Relaxed point defects in NaLi2In6 (Immm)

Each is one defect in a periodic cell, named by the atoms that it adds and removes. Nearby atoms may have rearranged, and its site needn't be the most stable one. Unless it was free, the lattice is the bulk crystal's, which may come from another functional.

One interstitial H atom (HIn24Li8Na4), relaxed in r2SCAN with the lattice free:
37
Lattice="3.7116 -8.381 0 5.4997 4.1593 -7.1329 10.9995 8.3187 -0.0001" pbc="T T T"
In 10.768 -1.489 -7.122
In 14.475 1.337 -7.122
In 7.498 1.389 -7.122
In 11.276 1.353 -7.122
Na 12.84 4.087 -7.122
Na 9.216 4.21 -7.122
Na 16.526 4.251 -7.122
In 18.753 6.804 -7.122
In 11.237 6.853 -7.122
In 14.279 6.861 -7.122
H 16.519 9.4 -7.122
In 14.53 9.72 -7.122
Na 16.528 12.316 -7.122
Li 16.539 8.234 -5.384
Li 12.879 -0.237 -5.209
Li 9.243 0.036 -5.091
Li 12.719 8.384 -5.103
In 7.216 -5.592 -4.595
In 14.812 2.624 -4.561
In 10.91 2.718 -4.584
In 7.439 5.559 -4.608
In 14.785 5.56 -4.62
In 7.321 -2.675 -4.505
In 7.436 2.641 -4.518
In 10.9 5.636 -4.473
In 5.4 1.477 -2.637
In 12.821 1.485 -2.605
In 12.936 6.8 -2.592
In 9.312 -1.536 -2.55
In 5.411 -1.441 -2.526
In 12.716 -1.433 -2.516
In 9.285 1.401 -2.49
In 12.938 9.718 -2.502
Li 7.219 4.225 -2.008
Li 14.743 4.196 -2.02
Li 7.379 -4.397 -1.901
Li 11.04 4.075 -1.726

One interstitial O atom (In48Li16Na8O), relaxed in r2SCAN with the lattice free:
73
Lattice="0 8.3562 -14.2743 7.3006 0 14.2743 0.0001 0 -28.5485" pbc="T T T"
Li 1.826 8.354 -37.565
O 1.826 8.354 -35.692
Li 1.826 8.354 -33.82
In 0.07 5.599 -33.148
In 1.826 6.907 -31.118
In 1.826 2.741 -28.559
In 1.826 5.61 -28.552
Na 3.653 8.354 -28.499
Li 3.653 4.178 -26.579
In 1.826 1.445 -25.993
In 1.826 6.882 -25.984
In 5.599 6.899 -25.99
In 0.07 2.753 -23.962
In 3.581 2.753 -23.962
In 3.748 5.669 -24.003
Li 1.826 8.354 -23.472
Li 5.307 8.354 -23.33
In 3.785 1.423 -21.418
Na 1.826 4.105 -21.418
Na 5.476 4.176 -21.418
In 0.252 6.905 -21.418
In 3.4 6.905 -21.418
In 7.168 6.928 -21.418
Li 5.307 8.354 -19.506
Li 1.826 8.354 -19.364
In 0.07 2.753 -18.874
In 3.581 2.753 -18.874
In 7.204 2.682 -18.834
In 3.748 5.669 -18.834
In 1.826 6.882 -16.852
In 1.826 1.445 -16.843
In 5.353 1.452 -16.846
In 5.599 6.899 -16.846
Li 3.653 4.178 -16.257
Li 7.3 4.173 -16.257
In 1.826 2.741 -14.277
In 5.476 2.743 -14.281
In 1.826 5.61 -14.285
In 5.476 5.609 -14.281
Na 3.653 8.354 -14.337
Na 7.299 8.354 -14.225
Li 3.653 4.173 -12.305
Li 7.3 4.178 -12.305
In 1.826 1.47 -11.71
In 5.599 1.452 -11.716
In 1.826 6.907 -11.718
In 5.353 6.899 -11.716
In 3.748 2.682 -9.728
In 0.07 5.599 -9.688
In 3.581 5.599 -9.688
In 7.204 5.669 -9.728
Li 5.645 8.354 -9.056
In 0.252 1.447 -7.144
In 3.4 1.447 -7.144
In 7.168 1.423 -7.144
Na 1.826 4.246 -7.144
Na 5.476 4.176 -7.144
In 3.785 6.928 -7.144
Li 5.645 8.354 -5.232
In 3.748 2.682 -4.559
In 3.581 5.599 -4.599
In 7.204 5.669 -4.559
In 1.826 1.47 -2.578
In 5.599 1.452 -2.572
In 5.353 6.899 -2.572
Li 3.653 4.173 -1.983
Li 7.3 4.178 -1.983
Na 7.299 8.354 -0.062
In 5.476 2.743 -0.007
In 5.476 5.609 -0.007
Li 7.3 4.173 1.969
In 5.353 1.452 2.558
In 7.204 2.682 4.546

One interstitial N atom (In48Li16NNa8), relaxed in r2SCAN with the lattice free:
73
Lattice="0 8.3792 -14.3132 7.2533 0 14.3132 0.0001 0 -28.6264" pbc="T T T"
In 0.002 6.943 -35.772
Li 1.813 8.37 -33.812
In 0.002 2.714 -33.199
In 0.002 5.664 -33.199
In 1.915 6.89 -31.214
Li 0.002 4.189 -30.676
Na 0.002 0.027 -28.63
In 1.624 2.749 -28.63
In 1.624 5.629 -28.63
Na 0.002 8.352 -28.63
Li 3.521 4.189 -26.7
Li 0.002 4.189 -26.584
In 5.498 6.957 -26.058
In 1.915 1.489 -26.045
In 1.915 6.89 -26.045
In 0.002 2.714 -24.061
In 0.002 5.664 -24.061
In 3.734 2.734 -24.035
In 3.734 5.644 -24.035
Li 1.813 0.008 -23.448
Li 1.813 8.37 -23.448
In 0.002 1.435 -21.488
In 3.628 1.434 -21.473
Na 1.813 4.189 -21.532
In 0.002 6.943 -21.488
In 3.628 6.944 -21.473
Na 5.443 4.189 -21.415
Li 5.444 8.37 -19.499
In 0.002 2.734 -18.926
In 3.523 2.734 -18.912
In 0.002 5.645 -18.926
In 3.523 5.644 -18.912
In 1.758 1.421 -16.889
In 5.341 1.489 -16.901
In 5.341 6.89 -16.901
In 1.758 6.957 -16.889
Li 0.002 4.189 -16.296
Li 3.735 4.189 -16.246
Na 3.628 0 -14.317
In 1.768 2.725 -14.317
In 5.632 2.749 -14.317
N 0.002 4.189 -14.317
In 5.632 5.629 -14.317
In 1.768 5.653 -14.317
Li 3.735 4.189 -12.387
Li 0.001 4.189 -12.337
In 1.758 1.421 -11.744
In 5.341 1.489 -11.732
In 5.341 6.89 -11.732
In 1.758 6.957 -11.744
In 0.001 2.734 -9.707
In 3.523 2.734 -9.721
In 0.001 5.645 -9.707
In 3.523 5.644 -9.721
Li 5.444 0.008 -9.135
Li 5.444 8.37 -9.135
In 3.628 1.434 -7.16
Na 5.443 4.189 -7.218
In 3.628 6.944 -7.16
In 0.001 1.435 -7.146
Na 1.813 4.189 -7.102
Li 1.813 0.008 -5.185
In 3.734 2.734 -4.599
In 3.734 5.644 -4.599
In 5.498 1.421 -2.576
In 1.915 1.489 -2.588
In 5.498 6.957 -2.576
Li 3.521 4.189 -1.933
Na 3.628 0 -0.003
In 5.489 2.725 -0.003
In 5.489 5.653 -0.003
In 5.498 1.421 2.569
Li 5.444 0.008 9.128

One interstitial F atom (FIn48Li16Na8), relaxed in r2SCAN with the lattice free:
73
Lattice="0.0177 8.3057 14.2562 7.4539 0.0153 14.2563 0.0004 0 -28.5124" pbc="T T T"
Li 1.995 0.221 -23.362
Li 1.994 0.221 -19.446
In 0.017 2.688 -18.879
In 1.819 1.504 -16.821
In 2.227 2.775 -14.276
In 1.527 5.591 -14.242
Li 3.766 4.376 -12.362
In 2.096 6.918 -11.763
In 5.623 1.426 -11.659
In 1.837 1.488 -11.743
In 0.322 5.642 -9.766
In 0.054 2.735 -9.697
In 3.723 2.659 -9.724
In 3.795 5.59 -9.69
Li 1.759 0.204 -9.131
In 7.164 1.332 -7.148
In 4.041 1.36 -7.148
Na 1.972 3.918 -7.148
Na 5.599 4.19 -7.148
In 0.712 6.851 -7.148
In 3.792 6.935 -7.148
Li 1.759 0.204 -5.165
In 0.054 2.735 -4.599
In 3.723 2.659 -4.571
In 3.794 5.59 -4.605
In 0.322 5.642 -4.529
In 7.355 5.627 -4.537
In 5.622 1.426 -2.636
In 1.837 1.488 -2.552
In 2.096 6.918 -2.533
In 5.525 6.89 -2.485
Li 7.428 3.948 -1.921
Li 3.766 4.376 -1.933
Na 7.448 0.233 -0.068
In 1.527 5.591 -0.054
In 5.277 2.744 -0.046
In 2.227 2.775 -0.019
In 5.927 5.594 0.072
Na 3.764 8.12 0.105
Li 7.454 3.943 1.9
Li 3.742 4.393 1.898
In 1.819 1.504 2.525
In 5.646 1.518 2.531
In 1.735 6.882 2.495
In 5.578 6.789 2.731
In 3.734 2.712 4.51
In 3.407 5.613 4.539
In 0.017 2.688 4.584
Li 5.621 7.583 5.6
In 4.088 1.499 7.108
In 7.175 1.465 7.109
Na 1.805 3.915 7.108
Na 5.636 4.371 7.109
F 5.559 6.52 7.109
In 3.059 6.893 7.108
Li 5.621 7.583 8.617
In 3.733 2.712 9.707
In 3.407 5.613 9.678
In 5.578 6.789 11.486
In 5.646 1.518 11.686
In 1.735 6.882 11.722
Li 7.454 3.943 12.317
Li 3.741 4.393 12.319
In 5.927 5.594 14.145
Na 3.764 8.12 14.112
Na 7.448 0.233 14.285
In 5.277 2.744 14.263
Li 7.428 3.948 16.138
In 5.525 6.89 16.702
In 7.355 5.627 18.755
Li 5.607 8.25 19.299
In 7.403 6.89 21.365
Li 5.607 8.25 23.431

One interstitial C atom (CIn48Li16Na8), relaxed in r2SCAN with the lattice free:
73
Lattice="0.0015 8.3629 14.3089 7.3191 0.0007 14.309 0.0003 0 -28.6179" pbc="T T T"
In 0.298 1.404 -21.494
In 1.799 1.439 -16.934
Li 0.01 4.066 -16.395
Na 0.017 0.003 -14.312
In 1.815 2.696 -14.312
C 0.007 4.098 -14.312
In 1.591 5.705 -14.312
Li 3.642 4.325 -12.317
Li 0.01 4.066 -12.23
In 5.424 1.455 -11.763
In 1.799 1.439 -11.69
In 1.884 6.968 -11.746
In 3.65 2.702 -9.713
In 7.27 2.715 -9.745
In 3.548 5.618 -9.675
In 0.049 5.665 -9.729
Li 5.493 0.206 -9.094
Li 1.822 8.182 -9.103
In 3.348 1.427 -7.153
Na 5.482 4.003 -7.203
In 3.963 6.95 -7.168
In 0.298 1.404 -7.131
Na 1.801 4.343 -7.131
Li 5.506 0.173 -5.221
Li 1.821 8.147 -5.217
In 3.625 5.619 -4.651
In 3.781 2.707 -4.608
In 7.252 2.722 -4.64
In 0.049 5.654 -4.539
In 5.525 1.385 -2.562
In 1.907 1.512 -2.609
In 5.453 6.915 -2.637
In 1.964 6.896 -2.547
Li 3.692 4.327 -1.999
Na 0.024 0.31 -0.003
In 5.512 2.731 -0.003
In 2.244 2.762 -0.003
In 1.564 5.561 -0.003
In 5.756 5.738 -0.003
Na 3.639 8.236 -0.003
Li 3.692 4.327 1.993
In 1.964 6.896 2.54
In 5.525 1.385 2.555
In 1.907 1.512 2.603
In 5.453 6.915 2.631
In 0.049 5.654 4.533
In 3.78 2.707 4.601
In 7.252 2.722 4.634
In 3.624 5.619 4.645
Li 5.506 0.173 5.214
Li 1.821 8.147 5.21
In 3.348 1.427 7.146
Na 1.801 4.343 7.124
Na 5.482 4.003 7.197
In 3.963 6.95 7.162
In 7.015 6.918 7.17
Li 5.493 0.206 9.087
Li 1.821 8.182 9.096
In 3.65 2.702 9.706
In 7.27 2.715 9.739
In 3.548 5.618 9.668
In 0.049 5.665 9.722
In 5.394 6.838 11.697
In 1.884 6.968 11.739
In 5.424 1.455 11.756
Li 3.642 4.325 12.31
Li 7.318 3.977 12.368
In 5.092 2.782 14.306
In 5.781 5.58 14.306
Na 3.73 8.223 14.306
Li 7.318 3.977 16.243
In 5.394 6.838 16.915
In 7.015 6.918 21.442
